Relaxed structures: amorphous SiO2/HfO2 with an oxide layer of 75% Ce and 25% La

Each slab has the added oxide between SiO2 below and HfO2 above. Learned potentials melted, quenched and relaxed it. DFT then relaxed only its middle, for up to 12 steps.

A slab (Ce6Hf24La2O111Si24), relaxed in r2SCAN:
167
Lattice="10.5 0 0 0 10.5 0 0 0 29" pbc="T T F"
O 0.797 4.043 5.05
O 8.543 4.627 5.026
O 10.306 6.548 5.048
O 1.223 1.496 5.057
O 3.434 2.932 5.341
O 5.775 4.204 5.287
O 0.224 9.252 5.386
Si 10.056 5 5.53
Si 1.808 2.898 5.666
Si 1.114 0.074 5.838
Si 7.151 4.893 5.85
O 6.842 6.506 5.882
O 2.092 7.518 5.878
Si 0.482 7.724 5.93
O 2.669 10.062 5.892
Si 4.738 3.371 6.244
O 4.549 8.046 6.188
Si 3.081 8.616 6.526
Si 5.918 7.465 6.819
O 5.706 2.26 7.014
O 0.391 0.531 7.207
O 10.038 4.964 7.162
O 1.788 3.089 7.304
O 7.397 4.171 7.297
O 6.677 8.809 7.301
O 8.363 1.619 7.392
O 4.088 4.281 7.44
O 0.072 7.45 7.506
Si 7.131 2.637 7.781
Si 9.507 0.617 8.014
O 5.611 6.534 8.111
O 2.691 8.867 8.091
O 8.942 9.605 8.119
Si 2.647 4.184 8.176
O 1.87 5.605 8.165
Si 0.286 5.98 8.186
Si 7.537 9.067 8.647
O 3.314 0.934 9.156
O 7.053 2.478 9.393
Si 2.838 9.867 9.356
O 7.47 7.707 9.529
O 9.37 1.155 9.563
O 2.782 3.519 9.643
Si 6.284 6.552 9.582
O 7.036 10.311 9.601
O 10.325 5.832 9.757
O 1.341 9.94 9.999
Si 7.796 1.169 10.093
O 6.883 5.154 10.068
Si 3.179 2.092 10.314
O 3.916 9.287 10.394
O 5.077 6.952 10.566
O 1.979 1.564 11.345
Si 1.12 0.161 11.441
O 4.315 2.353 11.422
Si 10.37 6.095 11.402
Si 4.631 8.251 11.41
O 7.628 1.562 11.631
O 0.833 7.406 11.599
Ce 7.452 4.069 11.794
O 10.161 0.482 11.938
O 8.848 6.214 11.955
O 5.919 8.848 12.143
O 0.559 4.962 12.375
O 3.472 7.742 12.454
O 1.775 9.679 12.559
Si 1.876 8.052 12.656
O 9.235 3.26 12.995
O 6.293 5.738 12.967
Ce 7.431 7.743 13.253
Ce 3.351 2.465 13.427
O 6.264 3.355 13.438
Ce 8.807 0.981 13.461
Si 0.084 3.981 13.634
O 3.922 4.49 13.679
O 1.294 2.884 13.816
O 8.9 9.211 13.751
Si 5.502 4.71 13.976
O 1.643 7.609 14.178
O 4.033 0.021 14.282
O 6.734 0.699 14.578
O 5.708 7.826 14.753
O 10.186 4.585 15.091
Si 5.185 0.73 15.157
O 8.143 6.912 15.275
Ce 3.683 8.457 15.287
O 4.653 2.244 15.371
O 9.091 1.703 15.532
O 5.718 5.093 15.537
La 10.261 7.898 15.65
Hf 6.521 6.804 16.425
Hf 7.632 0.607 16.463
O 1.97 8.854 16.477
O 5.526 10.399 16.53
O 8.787 9.51 16.587
Ce 9.312 3.604 17.076
O 4.687 7.737 17.085
O 7.372 2.374 17.445
La 5.229 3.615 17.572
O 0.399 2.518 17.865
O 7.06 5.356 17.856
O 3.273 2.421 18.071
O 0.203 5.074 18.101
O 10.455 7.822 18.099
O 7.161 7.92 18.08
O 3.414 5.124 18.165
O 3.567 10.092 18.375
O 0.067 10.381 18.37
O 7.197 10.451 18.425
Hf 1.716 9.192 18.489
Hf 5.423 9.234 18.502
Hf 1.87 3.811 18.626
Hf 8.891 9.123 18.675
O 5.419 2.327 19.58
O 8.9 2.458 19.607
O 2.052 7.576 19.572
Hf 3.594 1.225 19.707
Hf 7.131 6.345 19.701
Hf 0 6.379 19.692
O 5.221 7.654 19.723
Hf 0.085 1.352 19.769
Hf 7.194 1.454 19.817
Hf 3.688 6.322 19.77
O 8.818 7.649 20.023
O 1.813 2.458 20.118
O 1.796 5.139 20.233
O 5.418 5.166 20.197
O 8.833 5.204 20.179
O 1.84 10.419 20.205
O 5.348 10.385 20.215
O 8.88 10.453 20.272
O 0.095 1.072 21.863
O 3.602 1.068 21.858
O 7.107 1.069 21.858
O 0.105 6.324 21.872
O 3.611 6.323 21.863
O 7.106 6.322 21.867
O 3.606 3.795 22.049
O 0.102 3.798 22.061
O 7.105 3.794 22.058
O 0.1 9.043 22.064
O 3.601 9.043 22.057
O 7.105 9.041 22.059
Hf 1.856 4.914 22.347
Hf 5.355 4.912 22.346
Hf 1.851 10.161 22.346
Hf 5.354 10.157 22.34
Hf 8.851 10.161 22.347
Hf 8.853 4.913 22.353
Hf 0.101 2.325 23.447
Hf 3.603 2.325 23.439
Hf 7.102 2.321 23.444
Hf 0.102 7.577 23.457
Hf 3.604 7.574 23.45
Hf 7.103 7.574 23.453
O 1.851 1.033 23.814
O 5.354 1.029 23.809
O 8.849 1.03 23.82
O 1.861 6.282 23.822
O 5.354 6.279 23.823
O 8.852 6.281 23.829
O 1.856 3.474 23.869
O 5.35 3.471 23.87
O 8.851 3.472 23.877
O 1.852 8.725 23.877
O 5.353 8.723 23.873
O 8.851 8.725 23.881

A slab (Ce6Hf24La2O111Si24), relaxed in r2SCAN:
167
Lattice="10.5 0 0 0 10.5 0 0 0 30" pbc="T T F"
O 5.078 5.465 5.508
O 4.267 8.167 5.455
O 4.216 2.88 5.583
O 3.462 0.288 5.697
O 9.48 2.924 5.895
O 6.843 3.628 5.947
O 1.594 2.156 5.977
Si 5.203 6.975 6.134
O 1.657 8.867 6.094
Si 5.261 3.991 6.208
O 6.788 7.422 6.236
Si 3.259 9.254 6.205
O 10.28 0.239 6.33
Si 3.172 1.799 6.254
O 8.656 5.58 6.417
Si 0.085 1.847 6.526
Si 8.335 3.964 6.522
O 9.494 8.159 6.466
Si 0.212 9.227 6.817
Si 8.275 7.118 6.898
O 4.516 6.729 7.574
O 4.916 3.97 7.82
O 3.715 9.208 7.775
O 3.427 1.845 7.865
O 0.013 2.103 8.127
O 8.313 3.641 8.102
O 0.502 9.185 8.435
O 8.092 7.309 8.518
Si 3.869 7.798 8.573
Si 4.4 2.756 8.793
Si 9.313 2.744 8.996
O 2.362 7.375 9.001
O 5.733 1.923 9.188
Si 0.948 7.971 9.46
O 10.345 6.768 9.565
O 8.351 1.675 9.803
O 4.832 8.314 9.814
O 10.081 3.726 10.012
Si 8.731 6.927 9.956
O 3.607 3.213 10.093
Si 6.795 1.5 10.303
O 4.363 5.701 10.598
O 6.517 10.427 10.639
O 7.687 5.909 10.656
O 1.29 8.609 10.917
Si 5.349 9.315 10.99
Si 3.442 4.464 11.11
O 1.848 4.778 11.128
O 8.88 8.125 11.073
Si 0.427 4.034 11.351
O 6.492 2.46 11.593
O 4.13 10.179 11.652
Ce 5.907 6.146 12.003
O 0.64 2.65 12.143
O 6.039 8.353 12.099
O 10.002 5.071 12.184
Si 1.624 8.24 12.46
O 4.11 4.167 12.559
Si 9.176 8.053 12.666
O 2.819 7.226 12.828
Ce 10.404 0.842 12.964
O 8.401 1.797 13.141
Si 7.143 2.789 13.059
O 7.557 4.385 13.104
O 0.223 7.72 13.071
O 1.963 9.73 13.072
Si 3.462 10.457 13.137
O 8.868 9.519 13.211
O 8.339 6.782 13.349
O 3.164 1.506 13.437
Si 8.967 5.229 13.387
La 6.777 10.313 14.023
O 4.991 6.367 14.051
O 6.075 2.419 14.242
O 4.455 9.802 14.209
Si 3.397 6.668 14.304
Ce 3.705 3.258 14.602
O 2.623 5.294 14.746
O 0.227 0.899 14.834
O 9.651 4.948 14.786
O 3.008 7.726 15.441
O 7.116 8.724 15.647
O 7.877 0.937 15.807
O 1.942 3.101 15.778
O 7.26 4.215 16.099
O 2.655 0.137 16.326
Ce 0.712 4.966 16.334
La 7.358 6.436 16.321
Hf 6.719 2.451 16.514
Ce 4.196 9.176 16.537
O 5.662 0.263 16.676
Ce 1.069 1.268 16.81
O 4.74 3.036 16.835
O 10.027 6.721 16.884
O 10.233 3.113 17.207
O 5.254 7.084 17.233
Hf 7.552 9.932 17.169
O 9.558 10.374 17.547
O 7.926 7.99 18.211
O 7.715 2.29 18.371
O 2.382 2.18 18.548
O 2.992 5.167 18.628
O 0.3 5.114 18.705
O 3.527 8.465 18.724
Hf 4.098 3.29 18.756
O 8.315 5.238 18.76
Hf 9.663 6.921 18.858
O 1.242 9.986 18.922
Hf 9.493 3.466 19.049
Hf 4.464 6.655 18.977
O 6.692 10.184 19.039
Si 10.151 10.261 19.037
O 5.471 4.784 19.321
O 10.209 1.315 19.619
O 5.176 2.01 19.786
O 9.559 8.965 19.77
O 0.876 7.158 19.967
Hf 7.005 1.569 20.156
O 6.02 7.187 20.173
Hf 2.242 8.71 20.216
Hf 7.472 8.733 20.221
Hf 1.716 5.207 20.253
Hf 1.683 1.779 20.371
Hf 7.068 5.356 20.353
O 0.458 3.512 20.519
O 8.037 3.439 20.712
O 2.998 3.467 20.741
O 3.203 6.853 20.793
O 8.482 6.872 20.77
O 2.832 0.065 20.866
O 8.11 0.051 20.951
O 1.837 1.73 22.451
O 7.086 1.727 22.451
O 1.837 5.228 22.453
O 7.084 5.23 22.453
O 1.836 8.729 22.45
O 7.087 8.725 22.45
O 4.365 8.73 22.649
O 9.615 8.727 22.648
O 4.364 1.73 22.652
O 9.616 1.726 22.651
O 4.364 5.232 22.651
O 9.614 5.224 22.652
Hf 3.254 3.48 22.936
Hf 8.503 3.475 22.937
Hf 3.253 6.981 22.936
Hf 8.504 6.976 22.935
Hf 3.254 10.479 22.936
Hf 8.505 10.478 22.936
Hf 0.592 1.725 24.038
Hf 5.839 1.728 24.038
Hf 0.59 5.224 24.038
Hf 5.839 5.229 24.039
Hf 0.589 8.725 24.037
Hf 5.842 8.728 24.037
O 1.888 3.477 24.409
O 7.134 3.477 24.407
O 1.888 6.979 24.409
O 7.138 6.98 24.41
O 1.888 10.477 24.409
O 7.136 10.48 24.407
O 4.694 3.482 24.464
O 9.946 3.475 24.463
O 4.697 6.982 24.463
O 9.947 6.976 24.46
O 4.696 10.478 24.462
O 9.946 10.476 24.462

A slab (Ce6Hf24La2O111Si24), relaxed in r2SCAN:
167
Lattice="10.5 0 0 0 10.5 0 0 0 30" pbc="T T F"
O 6.141 0.869 5.477
O 4.824 8.987 5.598
O 6.362 3.542 5.703
O 5.346 5.989 5.655
O 8.602 1.873 5.764
O 3.577 0.885 6.097
Si 7.016 2.098 6.104
Si 4.957 0.007 6.205
O 0.947 1.643 6.238
O 10.083 3.88 6.227
O 1.465 5.712 6.331
O 9.335 6.486 6.288
Si 5.143 7.518 6.265
Si 9.977 2.309 6.572
Si 5.979 4.816 6.633
O 6.708 7.78 6.745
Si 10.425 5.354 6.783
Si 2.174 0.802 6.918
O 1.809 9.721 6.889
O 3.753 7.246 7.128
Si 7.979 6.825 7.163
O 7.331 5.355 7.352
Si 2.366 6.455 7.482
O 6.782 2.084 7.716
O 5.356 10.391 7.802
O 5.014 4.557 7.914
O 1.222 7.476 8.027
O 9.706 1.882 8.119
Si 1.21 9.049 8.237
O 10.347 5.186 8.398
O 2.41 1.189 8.514
O 8.545 7.534 8.483
O 10.334 9.829 8.512
Si 6.513 0.741 8.573
O 2.702 5.34 8.609
O 7.905 10.429 8.592
Si 9.359 0.531 8.953
Si 4.13 4.897 9.23
O 2.012 9.437 9.623
Si 2.707 0.374 9.907
O 6.195 1.233 10.041
Si 10.449 5.108 10.015
Si 8.357 7.219 10.062
O 3.951 3.558 10.155
O 4.615 6.111 10.195
O 7.133 6.205 10.367
O 9.414 1.025 10.493
O 9.813 3.698 10.49
O 4.146 10.345 10.479
O 9.658 6.438 10.597
O 1.358 5.219 10.763
O 7.996 8.579 10.894
O 2.361 1.55 10.993
Si 5.323 0.645 11.231
Si 9.225 2.442 11.32
Si 5.804 6.249 11.284
Si 3.399 2.74 11.466
O 7.641 2.837 11.528
O 4.737 1.897 12.1
O 5.837 7.676 12.143
Si 7.061 8.798 12.22
O 6.228 10.228 12.21
O 5.732 5.112 12.404
O 2.844 3.629 12.644
O 2.769 7.458 12.646
O 9.762 2.162 12.796
Ce 1.754 5.493 12.838
Ce 6.929 3.569 13.324
O 7.964 8.779 13.526
La 9.357 0.338 14.148
O 10.492 5.175 14.095
Ce 3.913 7.892 14.225
O 3.353 10.223 14.21
O 7.392 1.795 14.542
O 3.013 5.827 14.599
O 5.193 3.253 14.821
O 0.861 0.438 15.032
O 7.988 5.051 15.012
Ce 5.167 0.831 15.077
O 5.747 9.362 15.232
Si 9.61 4.912 15.395
O 5.344 6.601 15.38
Si 2.227 10.242 15.424
O 2.03 8.611 15.722
Hf 4.391 4.876 15.759
La 7.453 7.648 15.803
O 9.477 8.887 15.906
O 9.582 3.448 16.125
O 3.038 0.451 16.642
O 9.971 6.043 16.563
Ce 7.532 3.101 16.74
O 6.244 1.301 16.839
Hf 0.392 8.015 16.897
O 5.893 4.528 17.164
O 3.105 4.803 17.209
O 7.178 7.259 18.202
O 0.897 9.541 18.269
O 1.614 6.792 18.453
O 9.743 7.62 18.549
O 8.262 1.877 18.562
O 8.124 4.625 18.568
O 4.375 9.412 18.562
O 8.161 9.742 18.59
Hf 2.745 0.302 18.744
O 0.997 1.558 18.726
O 4.349 1.604 18.717
O 1.115 4.488 18.735
Si 2.674 5.419 18.663
Ce 6.186 0.194 18.824
Hf 9.926 5.555 18.846
O 4.223 6.382 18.838
Hf 6.17 5.679 18.859
Hf 9.819 0.314 19.093
O 3.12 4.243 19.862
Hf 8.084 8.163 19.994
O 6.167 4.017 20.063
Hf 0.989 8.09 20.125
Hf 4.327 8.073 20.142
Hf 1.076 2.975 20.15
Hf 8.055 3.068 20.209
O 2.596 9.374 20.249
Hf 4.506 2.832 20.259
O 6.254 9.172 20.326
O 9.804 4.067 20.356
O 9.836 9.382 20.488
O 6.304 1.587 20.625
O 2.723 1.652 20.643
O 6.32 6.728 20.614
O 9.758 6.673 20.641
O 9.747 1.596 20.655
O 2.657 6.885 20.727
O 1.001 2.721 22.295
O 4.494 2.724 22.293
O 8.002 2.721 22.291
O 0.999 7.971 22.29
O 4.494 7.973 22.29
O 8.002 7.971 22.287
O 1.004 0.195 22.484
O 4.502 0.198 22.483
O 8.004 0.196 22.485
O 1.005 5.443 22.485
O 4.502 5.447 22.484
O 8.004 5.445 22.479
Hf 2.752 1.315 22.777
Hf 6.254 1.313 22.776
Hf 9.754 1.313 22.777
Hf 2.752 6.564 22.776
Hf 6.255 6.563 22.771
Hf 9.755 6.562 22.772
Hf 1.004 3.978 23.878
Hf 4.502 3.981 23.876
Hf 8.005 3.979 23.872
Hf 1.003 9.226 23.874
Hf 4.502 9.23 23.874
Hf 8.004 9.226 23.872
O 2.752 2.688 24.249
O 6.252 2.689 24.244
O 9.754 2.686 24.247
O 2.75 7.938 24.245
O 6.253 7.937 24.239
O 9.752 7.934 24.242
O 2.755 5.13 24.306
O 6.256 5.129 24.299
O 9.752 5.128 24.301
O 2.754 10.379 24.303
O 6.253 10.377 24.302
O 9.754 10.376 24.304

A slab (Ce6Hf24La2O111Si24), relaxed in r2SCAN:
167
Lattice="10.5 0 0 0 10.5 0 0 0 30" pbc="T T F"
O 1.266 4.502 5.491
O 0.423 7.21 5.6
O 9.204 5.132 5.668
O 2.024 1.841 5.817
O 6.231 4.824 5.856
O 7.524 7.031 5.925
O 1.295 9.807 5.884
O 9.134 9.117 6.039
O 6.347 9.361 6.006
Si 0.225 5.643 6.056
O 3.734 3.728 6.2
Si 2.143 3.384 6.32
Si 7.704 5.474 6.262
Si 0.193 8.676 6.324
O 3.873 10.435 6.408
Si 7.675 8.526 6.486
Si 2.305 0.413 6.55
Si 4.957 4.532 6.885
Si 5.14 9.681 7.081
O 4.251 5.845 7.523
O 0.579 5.734 7.649
O 7.866 5.01 7.811
O 4.654 8.32 7.82
O 1.551 3.405 7.862
O 0.396 8.59 7.916
O 2.048 0.667 8.134
O 5.615 3.677 8.101
O 7.579 8.41 8.112
O 5.914 10.472 8.283
O 7.849 2.363 8.55
Si 7.139 3.821 8.63
Si 4.088 7.032 8.61
Si 1.022 4.642 8.774
O 2.556 7.418 8.961
Si 7.001 9.549 9.106
O 10.337 1.349 9.169
Si 1.189 8.236 9.264
Si 1.261 0.701 9.504
Si 8.779 1.455 9.539
O 8.279 10.433 9.492
O 10.193 4.409 9.671
O 2.197 5.074 9.815
O 5.049 6.641 9.809
O 1.31 9.658 10.08
O 0.174 7.402 10.227
O 7.196 4.074 10.291
O 6.286 9.119 10.445
O 2.046 1.552 10.625
Ce 9.071 5.949 10.737
O 8.645 1.998 11.041
O 4.111 10.482 11.143
O 7.084 6.749 11.209
Si 2.553 5.353 11.384
Si 5.41 6.449 11.44
O 4.173 5.304 11.635
Si 5.226 9.425 11.612
Si 7.738 3.188 11.675
Si 2.911 0.86 11.802
O 4.688 7.926 11.982
O 1.948 4.057 12.186
O 2.095 6.685 12.171
O 8.701 4.306 12.357
O 3.573 2.051 12.74
O 6.771 2.478 12.728
O 9.461 6.744 12.743
O 2.06 10.459 12.819
La 0.67 8.485 12.931
O 6.032 9.9 12.908
O 5.865 6.082 13.108
O 8.657 9.403 13.299
Si 2.703 3.307 13.393
Ce 7.328 7.829 13.457
Ce 3.871 6.556 14.132
Ce 7.326 0.791 14.156
O 3.567 4.275 14.369
Ce 9.607 5.101 14.409
O 1.725 2.591 14.473
O 2.461 8.268 14.542
O 1.029 5.415 14.62
O 9.091 1.925 14.673
O 5.474 7.848 14.947
La 3.192 0.554 14.967
O 8.605 7.001 15.251
O 5.581 0.404 15.387
O 0.041 8.816 15.662
O 7.714 9.344 15.863
Si 9.027 8.368 16.099
Si 9.462 2.254 16.224
O 10.017 3.813 16.183
Ce 2.002 3.996 16.287
O 3.23 6.359 16.307
Hf 1.917 7.995 16.518
Hf 5.618 9.069 16.529
O 3.626 9.572 16.686
O 3.191 2.016 16.813
O 0.232 1.485 16.877
O 8.064 1.965 17.008
O 0.54 6.59 17.074
O 8.98 8.032 17.706
O 5.328 7.755 18.064
O 2.391 4.692 18.276
O 5.432 4.947 18.347
Si 10.008 6.842 18.285
O 5.764 10.255 18.279
Hf 3.764 0.86 18.416
O 2.425 7.635 18.432
O 1.887 10.126 18.384
O 9.172 5.515 18.536
Hf 3.973 6.257 18.64
O 9.072 0.145 18.729
Hf 7.243 1.169 18.727
Hf 0.456 0.992 18.843
O 5.264 2.097 19.072
O 2.372 1.944 19.452
O 0.024 2.843 19.494
O 0.036 7.719 19.599
O 7.634 2.814 19.705
Hf 5.764 3.906 19.93
Hf 5.633 8.791 19.943
Hf 1.918 3.817 20.035
Hf 9.073 4.248 20.018
O 7.385 7.914 20.045
Hf 2.168 8.845 19.99
Hf 8.95 9.065 20.031
O 4.006 7.561 20.299
O 3.811 10.163 20.254
O 3.813 4.806 20.418
O 0.411 10.196 20.518
O 7.242 10.436 20.477
O 0.422 5.083 20.565
O 7.293 5.109 20.574
O 2.093 3.861 22.137
O 5.597 3.852 22.14
O 9.093 3.856 22.137
O 2.088 9.107 22.136
O 5.595 9.103 22.142
O 9.085 9.106 22.14
O 2.094 1.131 22.338
O 5.594 1.128 22.345
O 9.092 1.131 22.34
O 2.092 6.383 22.322
O 5.591 6.377 22.33
O 9.089 6.381 22.326
Hf 0.341 0.017 22.626
Hf 3.841 0.017 22.632
Hf 7.343 0.014 22.633
Hf 0.34 5.266 22.614
Hf 3.839 5.264 22.62
Hf 7.341 5.262 22.62
Hf 2.094 2.603 23.722
Hf 5.595 2.599 23.727
Hf 9.095 2.602 23.724
Hf 2.09 7.847 23.716
Hf 5.592 7.844 23.72
Hf 9.09 7.845 23.719
O 0.343 3.892 24.088
O 3.841 3.89 24.092
O 7.346 3.889 24.095
O 0.341 6.695 24.142
O 3.838 6.695 24.146
O 7.34 6.693 24.147
O 0.337 9.136 24.091
O 3.836 9.135 24.094
O 7.339 9.133 24.1
O 7.345 1.449 24.161
O 0.345 1.451 24.153
O 3.843 1.451 24.159

A slab (Ce6Hf24La2O111Si24), relaxed in r2SCAN:
167
Lattice="10.5 0 0 0 10.5 0 0 0 30" pbc="T T F"
O 4.432 2.27 5.403
O 1.666 3.479 5.519
O 6.175 0.134 5.688
O 9.395 3.806 5.747
O 7.003 2.709 5.82
Si 5.783 1.675 6.13
Si 3.135 2.977 6.136
O 8.606 9.774 6.072
O 6.801 7.912 6.345
O 7.207 5.324 6.363
O 0.163 8.031 6.394
Si 0.353 3.848 6.471
Si 7.929 3.869 6.473
Si 7.053 9.508 6.514
O 0.58 0.2 6.628
O 3.737 4.37 6.701
O 2.503 6.864 6.847
Si 10.016 9.482 6.811
O 2.725 1.775 7.141
O 0.433 5.36 7.088
Si 6.63 6.561 7.25
Si 0.928 6.899 7.301
Si 3.577 5.791 7.447
O 5.041 6.431 7.538
Si 1.262 1.297 7.631
O 0.365 2.667 7.618
O 5.627 1.62 7.764
O 8.175 3.65 8.06
O 6.676 9.743 8.087
O 9.646 9.429 8.379
O 7.392 6.573 8.694
Si 6.426 0.661 8.822
O 2.892 5.455 8.878
O 0.65 7.372 8.856
O 1.536 0.612 9.059
O 7.923 1.244 9.085
Si 8.28 2.8 9.402
Si 10.169 8.437 9.555
O 5.647 0.455 10.207
O 9.661 3.093 10.162
Si 7.424 7.182 10.188
O 7.15 3.472 10.372
O 8.882 7.908 10.378
Si 2.807 5.229 10.482
Si 1.26 0.14 10.568
O 6.23 8.154 10.581
O 0.667 9.149 10.605
O 1.789 4.004 10.725
O 4.253 4.872 11.167
O 7.457 5.985 11.313
O 2.611 0.294 11.411
O 0.083 0.961 11.357
O 2.325 6.493 11.428
Si 7.454 4.395 11.646
O 4.152 2.395 11.946
Ce 6.13 9.824 11.948
O 7.989 0.473 11.957
Ce 0.189 3.421 11.975
O 10.358 6.419 12.294
Si 4.59 3.877 12.387
Si 9.455 0.503 12.522
Si 3.393 1.111 12.585
O 6.217 3.989 12.628
O 8.736 4.146 12.566
Si 1.405 6.329 12.764
O 4.475 0.108 13.216
O 7.321 8.418 13.244
O 1.511 4.837 13.433
O 9.974 9.726 13.394
O 9.836 1.765 13.534
O 2.277 1.668 13.645
Ce 8.833 7.236 13.553
O 4.238 4.12 13.944
O 1.664 7.471 13.919
Ce 0.709 0.592 14.814
O 7.659 5.743 14.844
O 7.105 1.475 14.938
Ce 6.351 3.388 15.004
La 2.472 4.107 15.545
Si 1.184 7.513 15.499
O 10.184 6.879 15.647
O 6.146 7.66 15.876
O 1.054 9.114 15.94
Si 6.989 6.297 16.218
O 2.175 6.518 16.341
O 9.682 0.854 16.372
O 1.599 1.93 16.375
O 4.395 2.916 16.434
O 5.998 5.057 16.58
O 0.314 4.169 16.739
Hf 7.604 0.786 16.78
O 3.803 8.699 16.931
O 5.809 10.218 16.853
Si 5.431 8.622 16.981
O 7.033 2.739 17.108
La 3.521 0.667 17.262
O 8.062 6.534 17.433
O 8.214 9.317 17.362
Hf 10.497 2.461 17.846
Hf 10.121 5.838 17.75
Hf 10.158 9.484 17.777
Hf 5.491 3.631 18.089
O 0.56 7.752 18.117
O 0.955 0.367 18.436
O 5.761 7.894 18.396
O 4.214 5.336 18.514
Ce 2.849 7.228 18.485
O 8.749 1.331 18.567
O 9.349 4.057 18.697
O 4.992 1.774 18.792
O 1.348 5.554 19.02
O 1.476 2.686 19.317
Hf 7.616 7.98 19.26
O 3.364 10.124 19.484
O 6.516 4.367 19.745
O 9.158 6.51 19.658
O 9.295 9.243 19.689
O 6.744 9.744 20.054
Hf 1.713 0.824 20.284
Hf 5.097 0.531 20.358
Hf 8.455 0.502 20.367
Hf 8.539 4.828 20.408
Hf 4.949 5.617 20.431
Hf 1.616 4.357 20.561
O 3.502 7.091 20.603
O 6.765 6.853 20.805
O 10.304 1.303 20.899
O 6.823 1.656 20.901
O 3.548 4.316 20.932
O 3.38 1.639 20.972
O 10.24 4.212 21.189
O 1.573 0.431 22.498
O 5.075 0.435 22.498
O 8.581 0.43 22.499
O 1.572 5.681 22.499
O 5.071 5.683 22.497
O 8.581 5.682 22.499
O 1.573 2.959 22.695
O 5.069 2.962 22.691
O 8.57 2.959 22.696
O 1.569 8.209 22.698
O 5.069 8.21 22.695
O 8.567 8.208 22.697
Hf 3.321 1.847 22.982
Hf 6.819 1.849 22.983
Hf 10.321 1.846 22.982
Hf 3.318 7.098 22.984
Hf 6.817 7.098 22.985
Hf 10.319 7.096 22.985
Hf 1.572 4.432 24.083
Hf 5.07 4.433 24.082
Hf 8.573 4.433 24.083
Hf 1.57 9.683 24.084
Hf 5.07 9.684 24.083
Hf 8.57 9.682 24.084
O 3.32 0.478 24.455
O 6.822 0.477 24.453
O 10.322 0.476 24.456
O 3.322 3.287 24.508
O 6.818 3.288 24.508
O 10.322 3.286 24.506
O 3.32 5.729 24.456
O 6.821 5.727 24.454
O 10.323 5.727 24.459
O 3.321 8.538 24.509
O 6.816 8.536 24.511
O 10.318 8.536 24.509
